Relaxed crystal structures

Pd3PtS4 (P42/m), relaxed in r2SCAN:
{"group": "P4_2/m", "cell": {"a": 6.455, "c": 6.647}, "sites": [["Pd", "2c", 0, 0.5, 0], ["Pd", "4j", 0.47, 0.2549, 0], ["Pt", "2e", 0, 0, 0.25], ["S", "8k", 0.1925, 0.3057, 0.2285]]}

Pd6S (P4/mmm), relaxed in r2SCAN:
{"group": "P4/mmm", "cell": {"a": 3.915, "c": 6.941}, "sites": [["Pd", "1a", 0, 0, 0], ["Pd", "4i", 0, 0.5, 0.2924], ["Pd", "1c", 0.5, 0.5, 0], ["S", "1b", 0, 0, 0.5]]}

Pd5CdS (P4/mmm), relaxed in r2SCAN:
{"group": "P4/mmm", "cell": {"a": 3.968, "c": 6.966}, "sites": [["Pd", "1a", 0, 0, 0], ["Pd", "4i", 0, 0.5, 0.2944], ["Cd", "1c", 0.5, 0.5, 0], ["S", "1b", 0, 0, 0.5]]}
